Relaxed surfaces of GdSc2Rb3O6 (P63/mcm)

Miller indices refer to the conventional cell with roughly a = 5.8 Å, c = 12.9 Å. A slab's termination, or an adsorbate's site, needn't be the most stable one. Unless it was free, the lattice is the bulk crystal's, which may come from another functional.

A (0001) slab (4 Gd, 24 O, 12 Rb and 8 Sc atoms, net moment 28 μB), relaxed in r2SCAN:
48
Lattice="5.7946 0 0 0 10.0365 0 0 0 28.7757" pbc="T T F"
Rb 2.712 1.846 8.183
Rb 4.941 5.018 8.215
Rb 2.712 8.191 8.183
O 3.583 0 10.033
O 3.874 3.273 10.042
O 3.874 6.764 10.042
O 0.986 1.804 10.102
O 0.759 5.018 10.114
O 0.986 8.233 10.102
Gd 5.688 0 10.952
Gd 2.809 5.018 11.114
Sc 5.719 3.328 11.164
Sc 5.719 6.708 11.164
Sc 2.803 1.658 11.287
Sc 2.803 8.379 11.287
O 4.694 1.736 12.243
O 4.694 8.301 12.243
O 1.939 0 12.287
O 1.82 3.251 12.298
O 4.843 5.018 12.277
O 1.82 6.786 12.298
Rb 3.8 0 14.41
Rb 0.874 1.657 14.377
Rb 3.772 3.361 14.398
Rb 0.903 5.018 14.366
Rb 3.772 6.675 14.398
Rb 0.874 8.38 14.377
O 1.946 0 16.498
O 4.717 1.767 16.478
O 1.797 3.283 16.533
O 4.836 5.018 16.488
O 1.797 6.754 16.533
O 4.717 8.269 16.478
Sc 5.7 3.361 17.489
Sc 5.7 6.676 17.489
Sc 2.821 1.69 17.611
Sc 2.821 8.346 17.611
Gd 5.706 0 17.662
Gd 2.79 5.018 17.824
O 3.656 0 18.661
O 0.977 1.745 18.734
O 3.883 3.215 18.674
O 0.686 5.018 18.743
O 3.883 6.822 18.674
O 0.977 8.291 18.734
Rb 2.044 0 20.561
Rb 5.61 3.173 20.593
Rb 5.61 6.864 20.593

A (0001) slab (2 Gd, 12 O, 6 Rb and 4 Sc atoms, net moment 12.7 μB), relaxed in r2SCAN with the first 9 atoms held:
24
Lattice="5.7946 0 0 -2.8973 5.0183 0 0 0 26.6597" pbc="T T F"
Gd 0 0 11.169
Sc 2.897 1.673 11.169
Sc 0 3.346 11.169
O 2.042 0 12.272
O -1.021 1.768 12.272
O 1.876 3.25 12.272
Rb 3.858 0 14.388
Rb 0.968 1.677 14.388
Rb -1.929 3.341 14.388
Rb 1.933 0 8.033
Rb -0.966 1.674 8.033
Rb 1.931 3.344 8.033
O 3.765 0 9.968
O 1.015 1.758 9.968
O -1.883 3.261 9.968
O 1.96 0 16.289
O -0.98 1.697 16.289
O 1.917 3.321 16.289
Sc 2.897 1.673 17.511
Sc 0 3.346 17.511
Gd 0 0 17.688
O 3.689 0 18.362
O 1.053 1.823 18.362
O -1.845 3.195 18.362

A (11-22) slab (8 Gd, 48 O, 24 Rb and 16 Sc atoms, net moment 56 μB), relaxed in r2SCAN:
96
Lattice="10.0365 0 0 0 14.1195 0 0 0 26.5933" pbc="T T F"
Rb 0 1.133 7.794
O 3.18 4.069 8.157
O 6.857 4.069 8.157
O 0 3.674 8.364
Rb 3.332 1.316 8.469
Rb 6.704 1.316 8.469
O 1.819 13.063 8.946
O 8.218 13.063 8.946
O 5.018 13.067 9.167
Gd 5.018 4.493 9.3
Sc 1.627 4.31 9.35
Sc 8.41 4.31 9.35
Gd 0 11.812 9.425
Rb 3.339 8.233 9.456
Rb 6.698 8.233 9.456
Rb 0 8.159 9.595
Sc 3.381 11.881 9.561
Sc 6.655 11.881 9.561
O 5.018 10.38 9.702
O 1.768 10.314 9.839
O 8.269 10.314 9.839
O 0 5.371 10.496
O 1.816 2.8 10.677
O 5.018 2.822 10.701
O 8.22 2.8 10.677
O 3.282 5.273 10.742
O 6.754 5.273 10.742
Rb 1.665 0.242 11.494
Rb 8.371 0.242 11.494
Rb 5.018 0.281 11.552
O 0 11.913 11.607
O 3.254 11.989 11.569
O 6.783 11.989 11.569
Gd 0 3.474 11.991
Sc 3.344 3.52 11.98
Sc 6.692 3.52 11.98
Sc 1.679 10.533 11.976
Gd 5.018 10.528 12.033
Sc 8.358 10.533 11.976
Rb 1.682 6.788 12.322
Rb 8.355 6.788 12.322
O 0 9.216 12.26
Rb 5.018 6.786 12.362
O 3.248 9.144 12.435
O 6.788 9.144 12.435
O 5.018 4.128 13.208
O 3.262 1.717 13.264
O 6.775 1.717 13.264
O 1.756 4.079 13.329
O 8.28 4.079 13.329
O 0 1.668 13.385
O 1.77 10.771 14.159
O 8.267 10.771 14.159
Rb 0 13.129 14.231
O 5.018 10.7 14.333
Rb 3.337 13.128 14.271
Rb 6.7 13.128 14.271
Sc 1.674 2.276 14.613
Gd 5.018 2.322 14.602
Sc 8.363 2.276 14.613
Gd 0 9.387 14.561
Sc 3.34 9.382 14.617
Sc 6.697 9.382 14.617
Rb 0 5.515 15.042
O 1.765 7.927 15.024
O 8.272 7.927 15.024
O 5.018 8.002 14.987
Rb 3.353 5.554 15.099
Rb 6.684 5.554 15.099
O 1.736 0.523 15.852
O 8.301 0.523 15.852
O 0 2.975 15.892
O 3.202 2.996 15.916
O 6.834 2.996 15.916
O 5.018 0.426 16.098
O 3.251 9.601 16.754
O 6.786 9.601 16.754
O 0 9.536 16.892
Sc 1.637 8.035 17.032
Sc 8.4 8.035 17.032
Rb 5.018 11.757 16.998
Rb 1.679 11.683 17.138
Rb 8.357 11.683 17.138
Sc 3.391 1.487 17.243
Sc 6.645 1.487 17.243
Gd 5.018 8.104 17.168
Gd 0 1.303 17.294
O 0 6.849 17.426
O 3.199 6.853 17.648
O 6.837 6.853 17.648
Rb 1.686 4.48 18.125
Rb 8.351 4.48 18.125
O 5.018 2.122 18.23
O 1.839 1.727 18.436
O 8.198 1.727 18.436
Rb 5.018 4.663 18.799
